Relaxed point defects in LiB32P32 (P-43m)

Each is one defect in a periodic cell, named by the atoms that it adds and removes. Nearby atoms may have rearranged, and its site needn't be the most stable one. Unless it was free, the lattice is the bulk crystal's, which may come from another functional.

One interstitial H atom (B32HLiP32), relaxed in r2SCAN+rVV10 with the lattice free:
66
Lattice="9.1229 -0.0309 -0.0457 -0.031 9.0943 0.031 -0.0457 0.0309 9.1229" pbc="T T T"
P 6.746 0.043 0.004
P 2.302 4.527 0.005
P 6.839 4.565 -0.018
P 4.542 6.819 0
Li 9.052 8.763 0.024
H 8.357 7.353 0.719
B 5.655 1.182 1.127
B 3.426 3.4 1.121
B 7.965 3.418 1.112
B 1.187 5.643 1.147
B 5.68 5.697 1.136
B 3.397 7.962 1.15
B 1.13 1.157 1.153
B 7.704 8.128 1.372
P 9.095 4.565 2.238
P 4.535 0.02 2.269
P 9.072 0.043 2.33
P 2.265 2.298 2.274
P 6.815 2.301 2.261
P 4.531 4.56 2.266
P 2.236 6.844 2.283
P 6.728 6.841 2.348
B 3.391 1.158 3.408
B 7.949 1.182 3.422
B 1.108 3.445 3.411
B 5.67 3.435 3.407
B 3.385 5.708 3.413
B 7.94 5.697 3.396
B 1.088 7.98 3.442
B 5.616 7.97 3.46
P 2.263 0.021 4.545
P 6.807 0.02 4.541
P 4.529 2.298 4.547
P 2.245 4.575 4.549
P 6.81 4.56 4.545
P -0.029 2.325 4.567
P -0.046 6.849 4.58
P 4.51 6.84 4.566
B 7.955 3.4 5.65
B 1.12 1.18 5.68
B 5.668 1.158 5.685
B 3.386 3.441 5.69
B 1.1 5.707 5.693
B 5.663 5.708 5.691
B 3.397 7.974 5.679
B 7.926 7.962 5.68
P -0.02 0.043 6.797
P 4.531 0.021 6.813
P 2.244 2.309 6.832
P 6.802 2.298 6.812
P 9.071 4.527 6.774
P 4.527 4.575 6.832
P 2.282 6.843 6.794
P 6.794 6.844 6.84
B 7.924 1.157 7.946
B 7.93 5.643 7.89
B 1.194 7.979 7.882
B 3.396 1.18 7.956
B 1.1 3.442 7.977
B 5.665 3.445 7.969
B 3.383 5.707 7.976
B 5.634 7.98 7.989
P 0.319 6.501 8.757
P 2.279 0.043 9.097
P -0.054 2.341 9.13
P 4.51 2.325 9.106
